Relaxed surfaces of Zr2O (P63/mmc)

Miller indices refer to the conventional cell with roughly a = 3.1 Å, c = 11.1 Å. A slab's termination, or an adsorbate's site, needn't be the most stable one. Unless it was free, the lattice is the bulk crystal's, which may come from another functional.

A (0001) slab (4 O and 8 Zr atoms), relaxed in r2SCAN:
12
Lattice="3.1985 0 0 0 5.5399 0 0 0 26.0112" pbc="T T F"
O 0 5.46 7.969
Zr 1.599 0.884 8.842
Zr 0 3.729 9.093
Zr 0 1.852 11.467
Zr 1.599 4.673 11.517
O 0 0.025 12.998
O 1.599 2.795 13.013
Zr 0 1.903 14.494
Zr 1.599 4.622 14.544
Zr 1.599 0.959 16.919
Zr 0 3.654 17.169
O 1.599 2.69 18.043

A (10-12) slab (10 O and 20 Zr atoms), relaxed in r2SCAN:
30
Lattice="3.1985 0 0 0 12.3263 0 0 0 26.8416" pbc="T T F"
Zr 1.599 3.119 7.639
Zr 1.599 8.97 8.384
O 1.599 1.197 8.66
O 0 7.494 8.674
Zr 0 11.757 8.656
Zr 0 5.269 9.117
Zr 0 2.08 10.098
O 1.599 6.123 10.911
Zr 0 7.819 10.874
O 0 12.205 10.913
Zr 1.599 10.497 11.058
Zr 1.599 4.042 11.797
Zr 1.599 0.854 12.533
Zr 1.599 6.623 13.324
O 0 4.89 13.412
O 1.599 11.048 13.43
Zr 0 9.315 13.517
Zr 0 2.758 14.309
Zr 0 11.896 15.044
Zr 0 5.441 15.784
O 1.599 3.733 15.928
O 0 9.815 15.93
Zr 1.599 8.119 15.968
Zr 1.599 1.532 16.743
Zr 1.599 10.669 17.724
O 0 2.415 18.182
Zr 1.599 4.181 18.185
O 1.599 8.444 18.167
Zr 0 6.969 18.457
Zr 0 0.493 19.202

A (10-11) slab (10 O and 20 Zr atoms), relaxed in r2SCAN:
30
Lattice="3.1985 0 0 1.5992 11.3543 0 0 0 27.0882" pbc="T T F"
Zr 1.599 7.016 7.651
O 3.198 2.743 7.838
Zr 1.599 1.264 8.244
Zr 1.599 4.264 8.28
Zr 1.599 9.81 8.397
O 3.198 8.078 8.961
Zr 3.198 6.119 10.263
O 1.599 1.846 10.357
Zr 3.198 0.25 10.8
Zr 3.198 8.981 11.044
Zr 3.198 3.28 11.27
O 1.599 7.299 11.554
O 3.198 1.348 12.893
Zr 1.599 5.388 12.996
Zr 3.198 10.978 13.412
Zr 1.599 8.352 13.676
Zr 1.599 2.587 14.093
O 3.198 6.627 14.195
O 1.599 0.677 15.534
Zr 3.198 4.695 15.819
Zr 1.599 10.348 16.045
Zr 3.198 7.726 16.288
O 1.599 6.13 16.732
Zr 3.198 1.857 16.825
O 1.599 11.251 18.127
Zr 3.198 9.52 18.692
Zr 1.599 3.712 18.808
Zr 1.599 6.711 18.844
O 3.198 5.233 19.25
Zr 1.599 0.96 19.437

A (10-15) slab (12 O and 24 Zr atoms), relaxed in r2SCAN:
36
Lattice="3.1985 0 0 1.5992 17.6936 0 0 0 24.9934" pbc="T T F"
Zr 3.198 4.82 7.579
Zr 1.599 13.282 7.853
O 1.599 11.262 8
Zr 1.599 16.313 8.612
O 3.198 0.796 8.838
Zr 1.599 6.99 8.908
Zr 1.599 2.311 9.08
Zr 3.198 10.888 9.353
O 3.198 8.606 9.608
Zr 3.198 14.007 10.293
O 3.198 16.344 10.378
Zr 3.198 4.704 10.546
Zr 3.198 0.274 10.998
O 1.599 6.392 11.139
Zr 1.599 8.803 11.259
Zr 1.599 11.787 11.988
O 1.599 14.151 12.082
Zr 1.599 2.598 12.238
Zr 3.198 15.791 12.755
O 3.198 4.238 12.911
Zr 3.198 6.603 13.006
Zr 3.198 9.587 13.734
O 3.198 11.997 13.855
Zr 3.198 0.422 13.996
Zr 1.599 13.686 14.448
O 1.599 2.046 14.616
Zr 1.599 4.382 14.7
O 1.599 9.784 15.385
Zr 1.599 7.502 15.64
Zr 3.198 16.078 15.914
Zr 3.198 11.399 16.086
O 1.599 17.594 16.156
Zr 3.198 2.076 16.381
O 3.198 7.127 16.993
Zr 3.198 5.108 17.14
Zr 1.599 13.569 17.414

A (20-25) slab (18 O and 36 Zr atoms), relaxed in r2SCAN:
54
Lattice="3.1985 0 0 1.5992 26.0154 0 0 0 25.3139" pbc="T T F"
Zr 1.599 2.671 7.315
Zr 3.198 22.307 7.791
O 1.599 20.814 7.894
Zr 1.599 25.104 8.25
O 1.599 0.831 8.434
Zr 1.599 18.575 8.46
Zr 1.599 15.209 8.74
Zr 1.599 8.421 8.829
Zr 3.198 4.667 8.914
O 3.198 6.902 9.007
Zr 3.198 11.298 9.268
O 1.599 13.132 9.534
Zr 3.198 1.67 9.887
O 3.198 19.214 10.046
Zr 1.599 20.966 10.155
Zr 3.198 23.657 10.556
O 1.599 25.417 10.553
Zr 3.198 16.955 10.748
Zr 3.198 13.735 11.052
Zr 3.198 7.103 11.305
Zr 1.599 9.781 11.509
O 1.599 5.616 11.589
O 3.198 11.501 11.579
Zr 1.599 3.455 11.848
Zr 1.599 0.239 12.233
O 1.599 17.69 12.365
Zr 3.198 19.48 12.422
Zr 1.599 22.229 12.892
O 3.198 24.019 12.949
Zr 1.599 15.454 13.081
Zr 1.599 12.237 13.466
O 3.198 4.192 13.735
O 1.599 10.077 13.725
Zr 1.599 5.912 13.805
Zr 3.198 8.59 14.009
Zr 3.198 1.958 14.262
Zr 1.599 24.754 14.566
O 3.198 16.292 14.761
Zr 1.599 18.051 14.758
Zr 3.198 20.742 15.159
O 1.599 22.494 15.267
Zr 3.198 14.023 15.427
O 1.599 2.561 15.78
Zr 3.198 4.394 16.046
O 3.198 8.791 16.307
Zr 3.198 11.025 16.4
Zr 1.599 7.272 16.485
Zr 1.599 0.484 16.574
O 1.599 14.862 16.88
Zr 3.198 23.133 16.854
Zr 3.198 16.604 17.064
O 3.198 20.894 17.42
Zr 1.599 19.402 17.523
Zr 1.599 13.022 17.999

A (20-25) slab (28 O and 56 Zr atoms), relaxed in r2SCAN:
84
Lattice="3.1985 0 0 1.5992 26.0154 0 0 0 31.176" pbc="T T F"
Zr 1.599 2.845 7.621
Zr 3.198 22.308 7.815
O 1.599 20.794 7.911
Zr 1.599 25.062 8.305
O 1.599 0.809 8.431
Zr 1.599 18.599 8.397
Zr 1.599 15.287 8.674
Zr 1.599 8.628 8.898
O 3.198 7.126 9.054
Zr 3.198 4.859 9.29
Zr 3.198 11.368 9.394
O 1.599 13.23 9.471
Zr 3.198 1.568 9.942
O 3.198 19.216 10.027
Zr 1.599 20.947 10.172
Zr 3.198 23.569 10.618
O 1.599 25.306 10.569
Zr 3.198 16.998 10.709
Zr 3.198 13.87 11.002
O 1.599 5.536 11.134
Zr 3.198 7.236 11.269
Zr 1.599 9.876 11.709
O 3.198 11.613 11.692
Zr 1.599 3.364 11.821
Zr 1.599 0.137 12.227
O 1.599 17.733 12.33
Zr 3.198 19.493 12.456
Zr 1.599 22.139 12.985
O 3.198 23.901 12.965
Zr 1.599 15.527 13.108
Zr 1.599 12.425 13.349
O 3.198 4.045 13.477
Zr 1.599 5.796 13.579
Zr 3.198 8.436 14.081
O 1.599 10.185 14.093
Zr 3.198 1.829 14.219
Zr 1.599 24.681 14.568
O 3.198 16.281 14.702
Zr 1.599 18.042 14.755
Zr 3.198 20.675 15.3
O 1.599 22.442 15.341
Zr 3.198 14.051 15.466
Zr 3.198 10.963 15.71
O 1.599 2.572 15.835
Zr 3.198 4.339 15.876
Zr 1.599 6.972 16.421
O 3.198 8.733 16.474
Zr 1.599 0.333 16.608
Zr 3.198 23.185 16.957
O 1.599 14.829 17.083
Zr 3.198 16.578 17.095
Zr 1.599 19.218 17.597
O 3.198 20.969 17.699
Zr 1.599 12.589 17.827
Zr 1.599 9.487 18.068
O 3.198 1.113 18.21
Zr 1.599 2.875 18.191
Zr 3.198 5.521 18.72
O 1.599 7.281 18.846
Zr 1.599 24.877 18.949
Zr 1.599 21.65 19.355
O 3.198 13.401 19.484
Zr 1.599 15.138 19.467
Zr 3.198 17.778 19.907
O 1.599 19.478 20.042
Zr 3.198 11.144 20.174
Zr 3.198 8.016 20.467
Zr 3.198 1.445 20.558
O 3.198 25.723 20.607
Zr 1.599 4.067 21.004
O 3.198 5.798 21.149
Zr 3.198 23.446 21.234
O 1.599 11.784 21.705
Zr 3.198 13.647 21.782
Zr 3.198 20.155 21.886
O 3.198 17.888 22.122
Zr 1.599 16.386 22.278
Zr 1.599 9.727 22.502
O 1.599 24.205 22.744
Zr 1.599 6.415 22.779
Zr 3.198 25.968 22.871
O 1.599 4.22 23.265
Zr 3.198 2.706 23.361
Zr 1.599 22.169 23.555

A (10-10) slab (10 O and 20 Zr atoms), relaxed in r2SCAN:
30
Lattice="3.1985 0 0 0 11.0112 0 0 0 28.8498" pbc="T T F"
O 0 2.753 7.809
Zr 1.599 1.314 8.416
Zr 1.599 4.191 8.416
Zr 0 6.735 9.394
Zr 0 9.781 9.394
O 1.599 2.753 10.206
O 1.599 8.258 10.328
Zr 0 1.215 11.181
Zr 0 4.29 11.181
Zr 1.599 6.779 12.161
Zr 1.599 9.738 12.161
O 0 2.753 12.98
O 0 8.258 13.058
Zr 1.599 1.246 13.93
Zr 1.599 4.259 13.93
Zr 0 6.752 14.92
Zr 0 9.765 14.92
O 1.599 2.753 15.792
O 1.599 8.258 15.87
Zr 0 1.273 16.689
Zr 0 4.233 16.689
Zr 1.599 6.721 17.669
Zr 1.599 9.796 17.669
O 0 2.753 18.522
O 0 8.258 18.644
Zr 1.599 1.23 19.456
Zr 1.599 4.276 19.456
Zr 0 6.82 20.434
Zr 0 9.697 20.434
O 1.599 8.258 21.041

A (20-23) slab (16 O and 32 Zr atoms), relaxed in r2SCAN with the first 20 atoms held:
48
Lattice="3.1985 0 0 1.5992 23.5381 0 0 0 24.7185" pbc="T T F"
Zr 3.198 20.743 10.408
Zr 1.599 23.399 10.423
Zr 3.198 5.664 10.639
O 1.599 19.007 10.74
O 3.198 12.878 11.387
Zr 3.198 2.682 11.488
Zr 3.198 8.485 11.704
Zr 1.599 11.141 11.719
Zr 1.599 16.944 11.935
O 1.599 6.749 12.035
O 3.198 0.62 12.683
Zr 1.599 13.963 12.784
Zr 1.599 19.766 13
Zr 3.198 22.421 13.015
Zr 1.599 4.686 13.231
O 3.198 18.029 13.331
O 1.599 11.9 13.979
Zr 1.599 1.705 14.079
Zr 1.599 7.508 14.295
Zr 3.198 10.163 14.311
Zr 1.599 15.759 7.699
O 3.198 2.481 7.849
Zr 1.599 21.615 7.865
Zr 1.599 0.896 7.952
Zr 1.599 6.741 8.153
O 3.198 20.182 8.313
Zr 1.599 3.851 8.588
O 1.599 13.966 8.945
Zr 1.599 9.499 9.115
Zr 3.198 17.935 9.101
Zr 3.198 12.233 9.158
O 3.198 7.725 9.562
O 1.599 1.47 10.158
Zr 3.198 14.962 10.276
Zr 3.198 15.944 14.442
O 3.198 5.898 14.56
O 3.198 23.182 15.157
Zr 3.198 12.972 15.617
Zr 3.198 18.673 15.56
Zr 1.599 21.408 15.603
O 1.599 16.94 15.774
Zr 3.198 3.518 16.131
O 3.198 10.724 16.406
Zr 3.198 0.627 16.565
Zr 3.198 6.473 16.767
O 1.599 4.888 16.87
Zr 1.599 9.292 16.854
Zr 1.599 15.148 17.02

A (30-32) slab (24 O and 48 Zr atoms), relaxed in r2SCAN with the first 32 atoms held:
72
Lattice="3.1985 0 0 0 33.4949 0 0 0 26.8379" pbc="T T F"
O 1.599 7.687 11.142
O 0 24.434 11.142
Zr 0 3.591 11.392
Zr 1.599 31.504 11.392
Zr 0 17.212 11.804
Zr 1.599 22.794 11.804
O 1.599 13.116 12.053
O 0 29.864 12.053
Zr 0 20.186 12.302
Zr 1.599 25.768 12.302
Zr 1.599 5.894 12.714
Zr 0 11.476 12.714
O 0 1.799 12.964
O 1.599 18.546 12.964
Zr 1.599 8.868 13.213
Zr 0 14.451 13.213
Zr 1.599 0.159 13.625
Zr 0 28.071 13.625
O 0 7.228 13.874
O 1.599 23.976 13.874
Zr 1.599 3.133 14.124
Zr 0 31.045 14.124
Zr 1.599 16.754 14.535
Zr 0 22.336 14.535
O 0 12.658 14.785
O 1.599 29.406 14.785
Zr 1.599 19.728 15.034
Zr 0 25.31 15.034
Zr 0 5.436 15.446
Zr 1.599 11.018 15.446
O 1.599 1.34 15.695
O 0 18.088 15.695
O 0 2.663 7.811
Zr 1.599 1.15 8.195
Zr 0 29.078 8.271
Zr 1.599 3.98 8.656
O 1.599 24.891 8.743
Zr 0 31.946 8.672
Zr 0 23.4 9.142
Zr 1.599 17.786 9.164
Zr 0 26.346 9.298
O 1.599 30.327 9.444
Zr 1.599 20.67 9.591
O 0 13.576 9.651
Zr 0 6.337 10.003
Zr 1.599 12.081 10.047
O 1.599 2.265 10.188
Zr 1.599 15.04 10.193
O 0 19.024 10.349
Zr 0 9.385 10.511
Zr 0 0.589 10.909
Zr 1.599 28.533 10.917
Zr 0 8.438 15.929
Zr 1.599 13.989 15.921
Zr 0 33.137 16.327
O 0 23.498 16.489
Zr 1.599 27.482 16.645
O 1.599 6.762 16.65
Zr 0 2.69 16.835
Zr 1.599 30.441 16.79
Zr 1.599 21.851 17.247
O 0 28.946 17.187
O 1.599 12.195 17.393
Zr 0 16.176 17.54
Zr 0 19.122 17.696
Zr 1.599 24.736 17.674
O 1.599 17.631 18.095
Zr 1.599 5.047 18.182
Zr 0 10.576 18.165
Zr 1.599 7.877 18.643
Zr 0 13.444 18.567
O 0 6.364 19.027

A (30-31) slab (24 O and 48 Zr atoms), relaxed in r2SCAN with the first 30 atoms held:
72
Lattice="3.1985 0 0 1.5992 33.1495 0 0 0 27.4213" pbc="T T F"
Zr 3.198 28.518 11.514
O 1.599 18.971 11.64
Zr 3.198 31.523 11.766
Zr 3.198 11.905 11.974
O 1.599 24.457 12.1
Zr 3.198 14.91 12.226
Zr 1.599 6.341 12.435
O 1.599 29.943 12.561
Zr 1.599 9.346 12.687
Zr 3.198 22.877 12.895
O 3.198 2.28 13.021
Zr 3.198 25.883 13.147
Zr 1.599 17.314 13.355
O 3.198 7.767 13.481
Zr 1.599 20.319 13.607
Zr 1.599 0.7 13.815
O 3.198 13.253 13.941
Zr 1.599 3.706 14.067
Zr 1.599 28.287 14.275
O 3.198 18.739 14.401
Zr 1.599 31.292 14.527
Zr 1.599 11.673 14.735
O 3.198 24.226 14.861
Zr 1.599 14.678 14.987
Zr 3.198 6.11 15.195
O 3.198 29.712 15.321
Zr 3.198 9.115 15.447
Zr 1.599 22.646 15.655
O 1.599 2.049 15.781
Zr 1.599 25.651 15.907
O 3.198 2.726 7.827
Zr 1.599 1.246 8.328
Zr 1.599 4.103 8.567
O 3.198 13.694 8.728
Zr 1.599 28.847 8.838
Zr 1.599 31.742 9.023
Zr 1.599 12.21 9.218
Zr 1.599 15.077 9.459
Zr 3.198 6.561 9.702
O 3.198 24.707 9.669
O 3.198 30.191 9.916
Zr 3.198 9.602 9.952
Zr 1.599 26.207 10.098
O 1.599 2.523 10.229
Zr 1.599 23.252 10.186
Zr 3.198 17.53 10.614
O 1.599 7.998 10.772
Zr 3.198 20.607 10.873
Zr 3.198 0.91 11.074
O 1.599 13.494 11.12
Zr 3.198 3.953 11.33
Zr 3.198 17.067 16.091
O 1.599 7.525 16.301
Zr 3.198 20.11 16.347
Zr 3.198 0.413 16.548
O 1.599 13.022 16.649
Zr 3.198 3.49 16.807
O 1.599 18.496 17.192
Zr 3.198 30.917 17.235
Zr 3.198 27.962 17.323
Zr 3.198 11.418 17.47
O 1.599 23.978 17.505
Zr 3.198 14.459 17.719
O 1.599 29.462 17.752
Zr 1.599 5.942 17.962
Zr 1.599 8.81 18.203
Zr 3.198 22.427 18.398
Zr 3.198 25.322 18.583
O 3.198 7.326 18.693
Zr 1.599 16.917 18.854
Zr 1.599 19.773 19.093
O 3.198 18.294 19.594

A (20-21) slab (16 O and 32 Zr atoms), relaxed in r2SCAN with the first 22 atoms held:
48
Lattice="3.1985 0 0 1.5992 22.1959 0 0 0 26.6803" pbc="T T F"
Zr 3.198 0.774 10.976
Zr 3.198 17.392 11.205
Zr 3.198 3.766 11.353
O 1.599 13.311 11.622
Zr 3.198 20.385 11.582
O 1.599 18.773 12.31
Zr 3.198 11.699 12.35
Zr 1.599 6.122 12.579
Zr 3.198 14.692 12.727
O 3.198 2.04 12.997
Zr 1.599 9.114 12.956
Zr 1.599 0.429 13.725
O 3.198 7.502 13.684
Zr 1.599 17.047 13.954
Zr 1.599 3.421 14.101
Zr 1.599 20.039 14.33
O 3.198 12.965 14.371
Zr 1.599 11.354 15.099
O 3.198 18.428 15.058
Zr 3.198 5.776 15.328
Zr 1.599 14.346 15.475
Zr 3.198 8.768 15.704
O 3.198 2.709 7.807
Zr 1.599 1.211 8.245
Zr 1.599 17.835 8.547
Zr 1.599 4.061 8.602
Zr 1.599 20.724 8.851
O 3.198 13.661 9.203
Zr 1.599 12.185 9.66
Zr 1.599 15.143 9.695
O 3.198 19.132 9.676
Zr 3.198 6.464 9.859
O 1.599 2.406 10.194
Zr 3.198 9.517 10.236
O 1.599 7.858 10.992
O 1.599 1.684 15.688
Zr 3.198 0.025 16.444
O 1.599 7.136 16.487
Zr 3.198 3.078 16.821
O 1.599 12.606 17.004
Zr 3.198 16.596 16.986
Zr 3.198 19.554 17.02
O 1.599 18.078 17.478
Zr 3.198 11.015 17.829
Zr 1.599 5.481 18.078
Zr 3.198 13.903 18.133
Zr 1.599 8.331 18.435
O 3.198 6.833 18.873

A (31-40) slab (28 O and 56 Zr atoms), relaxed in r2SCAN:
84
Lattice="11.0112 0 0 0 11.5323 0 0 0 26.5238" pbc="T T F"
O 2.753 0.041 7.83
Zr 1.296 9.955 8.065
Zr 4.209 9.955 8.065
O 2.753 3.07 8.559
Zr 6.811 7.842 8.668
Zr 9.706 7.842 8.668
Zr 1.291 1.396 8.78
Zr 4.215 1.396 8.78
Zr 6.698 10.984 9.315
Zr 9.819 10.984 9.315
O 2.753 6.167 9.413
O 8.258 6.435 9.42
Zr 1.296 4.505 9.488
Zr 4.21 4.505 9.488
O 2.753 9.471 9.738
O 8.258 9.161 9.895
Zr 6.734 2.552 10.132
Zr 9.782 2.552 10.132
Zr 1.216 7.557 10.178
Zr 4.289 7.557 10.178
O 2.753 0.962 10.515
O 8.258 0.769 10.58
Zr 6.736 5.689 10.81
Zr 9.781 5.689 10.81
Zr 1.236 10.697 11.096
Zr 4.27 10.697 11.096
O 8.258 3.934 11.283
O 2.753 4.04 11.258
Zr 6.762 8.811 11.665
Zr 9.755 8.811 11.665
Zr 1.223 2.271 11.823
Zr 4.283 2.271 11.823
O 2.753 7.132 12.12
O 8.258 7.067 12.218
Zr 6.783 0.383 12.41
Zr 9.734 0.383 12.41
Zr 1.236 5.374 12.587
Zr 4.27 5.374 12.587
O 2.753 10.241 12.836
O 8.258 10.146 12.916
Zr 6.778 3.512 13.184
Zr 9.738 3.512 13.184
Zr 1.273 8.464 13.34
Zr 4.233 8.464 13.34
O 2.753 1.83 13.608
O 8.258 1.734 13.687
Zr 6.742 6.602 13.936
Zr 9.775 6.602 13.936
Zr 1.278 0.061 14.113
Zr 4.228 0.061 14.113
O 2.753 4.908 14.306
O 8.258 4.844 14.404
Zr 6.728 9.705 14.701
Zr 9.789 9.705 14.701
Zr 1.256 3.165 14.859
Zr 4.249 3.165 14.859
O 2.753 8.042 15.241
O 8.258 7.936 15.266
Zr 6.741 1.279 15.428
Zr 9.776 1.279 15.428
Zr 1.231 6.287 15.714
Zr 4.275 6.287 15.714
O 2.753 11.207 15.943
O 8.258 11.013 16.009
Zr 6.722 4.419 16.346
Zr 9.795 4.419 16.346
Zr 1.229 9.424 16.392
Zr 4.277 9.424 16.392
O 2.753 2.815 16.629
O 8.258 2.505 16.786
Zr 6.801 7.47 17.035
Zr 9.715 7.47 17.035
O 2.753 5.541 17.103
O 8.258 5.809 17.111
Zr 1.193 0.992 17.209
Zr 4.313 0.992 17.209
Zr 6.797 10.58 17.744
Zr 9.72 10.58 17.744
Zr 1.305 4.134 17.856
Zr 4.2 4.134 17.856
O 8.258 8.906 17.964
Zr 6.802 2.02 18.459
Zr 9.715 2.02 18.459
O 8.258 0.402 18.693

A (11-20) slab (14 O and 28 Zr atoms), relaxed in r2SCAN:
42
Lattice="5.5399 0 0 0 11.0112 0 0 0 24.5954" pbc="T T F"
Zr 1.639 1.275 7.565
Zr 1.639 4.231 7.565
Zr 3.901 6.78 7.565
Zr 3.901 9.736 7.565
O 0.103 2.753 7.931
O 5.437 8.258 7.931
Zr 4.515 1.208 9.021
O 2.674 2.753 9.005
Zr 4.515 4.298 9.021
Zr 1.025 6.713 9.021
O 2.866 8.258 9.005
Zr 1.025 9.803 9.021
Zr 1.789 1.263 10.725
Zr 1.789 4.242 10.725
Zr 3.751 6.769 10.725
Zr 3.751 9.748 10.725
O 5.495 2.753 10.751
O 0.045 8.258 10.751
Zr 4.588 1.255 12.298
O 2.735 2.753 12.298
Zr 4.588 4.25 12.298
Zr 0.952 6.761 12.298
O 2.805 8.258 12.298
Zr 0.952 9.756 12.298
O 5.495 2.753 13.845
O 0.045 8.258 13.845
Zr 1.789 1.263 13.871
Zr 1.789 4.242 13.871
Zr 3.751 6.769 13.871
Zr 3.751 9.748 13.871
Zr 4.515 1.208 15.575
O 2.674 2.753 15.59
Zr 4.515 4.298 15.575
Zr 1.025 6.713 15.575
O 2.866 8.258 15.59
Zr 1.025 9.803 15.575
O 0.103 2.753 16.664
O 5.437 8.258 16.664
Zr 1.639 1.275 17.03
Zr 1.639 4.231 17.03
Zr 3.901 6.78 17.03
Zr 3.901 9.736 17.03
